Relaxed structures from a DFT study of B on Si's site next to interstitial H in Si2N2O (Cmc21)

They can include metastable forms, forms that only their symmetry keeps from distorting, and reference structures, such as a clean host or a free molecule. Many lattices were held, and may come from another functional. Learned potentials proposed many of the starting structures, and made any amorphous part.

A supercell with the defect (1 B, 1 H, 64 N, 32 O and 63 Si atoms, charge +1, net moment 1 μB), relaxed in HSE06:
161
Lattice="4.4423 8.2515 -9.7118 -4.4423 -8.2515 -9.7118 -13.327 -2.7505 0" pbc="T T T"
N -1.95 -0.68 -18.666
Si -11.733 -3.576 -16.999
Si -10.468 -0.807 -16.996
Si -7.322 -0.825 -16.995
Si -1.559 -0.832 -17
O -13.309 -3.901 -16.774
O -8.896 -1.137 -16.76
N -11.382 -2.062 -16.241
N -6.411 -2.077 -16.24
N -2.484 -2.066 -16.232
N -6.931 0.675 -16.236
N -1.938 0.677 -16.239
Si -10.446 -4.677 -14.572
Si -7.3 -4.682 -14.567
Si -11.746 -1.92 -14.568
Si -6.027 -1.922 -14.567
Si -2.881 -1.917 -14.568
Si -10.458 0.84 -14.569
Si -7.313 0.825 -14.564
Si -1.569 0.824 -14.575
O -8.872 -4.364 -14.342
O -4.453 -1.591 -14.338
O 0.001 1.128 -14.293
O -8.883 1.159 -14.325
N -10.827 -6.179 -13.811
N -11.357 -3.426 -13.814
N -6.384 -3.436 -13.818
N -2.493 -3.416 -13.803
N -10.842 -0.668 -13.811
N -6.959 -0.689 -13.81
N -1.968 -0.665 -13.791
N -6.365 2.053 -13.803
N -2.479 2.071 -13.797
Si -1.569 4.694 -12.159
Si -10.447 -6.328 -12.138
Si -7.304 -6.334 -12.138
Si -11.736 -3.583 -12.146
Si -6.027 -3.577 -12.138
Si -2.884 -3.565 -12.135
Si -1.548 -0.878 -12.148
Si -10.491 -0.826 -12.133
Si -7.345 -0.838 -12.14
Si -6.012 1.898 -12.129
Si -2.896 1.947 -12.148
Si 1.57 4.685 -12.15
O -8.876 -6.658 -11.904
O -13.314 -3.932 -11.923
O -4.451 -3.88 -11.89
O -8.919 -1.162 -11.888
O -0.007 4.351 -11.904
O -4.422 1.527 -11.846
H -0.879 1.204 -11.561
N -11.37 -7.568 -11.381
N -15.278 -7.547 -11.38
N -10.816 -4.815 -11.384
N -6.942 -4.823 -11.385
N -11.463 -2.053 -11.386
N -6.411 -2.072 -11.386
N -2.525 -2.03 -11.382
N -10.861 0.681 -11.386
N -6.963 0.675 -11.386
N -6.351 3.426 -11.388
N -2.498 3.437 -11.402
N 1.948 6.184 -11.383
N -1.777 0.75 -11.33
Si -16.184 -10.164 -9.711
Si -14.898 -7.393 -9.709
Si -11.749 -7.425 -9.71
Si -6.008 -7.426 -9.711
Si -10.461 -4.668 -9.706
Si -7.317 -4.675 -9.711
Si -11.867 -1.934 -9.702
Si -6.03 -1.923 -9.715
Si -2.88 -1.863 -9.705
Si -10.509 0.812 -9.709
Si -7.354 0.811 -9.715
Si -6.022 3.554 -9.709
Si -2.847 3.575 -9.74
Si -1.571 6.328 -9.717
Si 1.574 6.331 -9.711
B -1.519 0.744 -9.648
O -13.321 -7.101 -9.472
O -4.433 -7.127 -9.46
O -8.889 -4.351 -9.458
O -4.459 -1.587 -9.476
O -8.93 1.09 -9.466
O -0.144 1.076 -9.473
O -0.004 6.642 -9.473
O -4.416 3.737 -9.437
N -15.29 -8.9 -8.954
N -11.384 -8.944 -8.956
N -10.828 -6.183 -8.953
N -6.932 -6.183 -8.958
N -11.405 -3.431 -8.962
N -6.393 -3.432 -8.96
N -2.465 -3.369 -8.957
N -6.949 -0.684 -8.959
N -1.989 -0.554 -9.003
N -2.36 1.991 -8.99
N -6.452 2.067 -8.96
N -6.883 4.835 -8.955
N -1.94 4.79 -8.96
N 1.934 4.827 -8.95
N -10.947 -0.68 -8.949
Si -10.454 -6.332 -7.282
Si -7.306 -6.332 -7.288
Si -11.76 -3.585 -7.285
Si -6.014 -3.575 -7.291
Si -2.863 -3.549 -7.29
Si -10.494 -0.829 -7.291
Si -7.33 -0.831 -7.291
Si -1.575 -0.796 -7.326
Si -6.024 1.912 -7.305
Si -2.842 1.894 -7.254
Si -1.574 4.677 -7.274
Si 1.572 4.68 -7.278
O -4.423 1.58 -7.191
O -13.341 -3.902 -7.089
O -4.436 -3.876 -7.059
O -8.911 -1.129 -7.081
O -8.879 -6.645 -7.036
O -0.005 4.367 -7.036
N -2.501 -2.032 -6.55
N -15.277 -7.549 -6.53
N -10.84 -4.827 -6.522
N -6.919 -4.829 -6.527
N -11.387 -2.081 -6.52
N -6.412 -2.074 -6.531
N -10.85 0.679 -6.522
N -6.921 0.672 -6.525
N -1.923 0.684 -6.509
N -6.367 3.423 -6.536
N -2.49 3.415 -6.544
Si -10.451 -4.682 -4.852
Si -7.302 -4.667 -4.864
Si -6.018 -1.91 -4.867
Si -2.867 -1.905 -4.87
Si -10.459 0.834 -4.855
Si -7.311 0.833 -4.856
Si -11.738 -1.926 -4.845
Si -1.549 0.823 -4.834
O -8.874 -4.373 -4.611
O -4.444 -1.588 -4.632
O 0.018 1.145 -4.593
O -8.884 1.161 -4.628
N -11.362 -3.435 -4.092
N -6.387 -3.423 -4.11
N -2.5 -3.416 -4.11
N -10.825 -0.673 -4.095
N -6.942 -0.677 -4.099
N -1.936 -0.682 -4.094
N -2.484 2.066 -4.101
Si -11.737 -3.579 -2.422
Si -10.458 -0.811 -2.421
Si -7.315 -0.817 -2.428
Si -1.557 -0.833 -2.423
O -13.309 -3.909 -2.178
O -8.886 -1.129 -2.173
N -11.37 -2.065 -1.67
N -6.401 -2.072 -1.671
N -1.932 0.679 -1.673
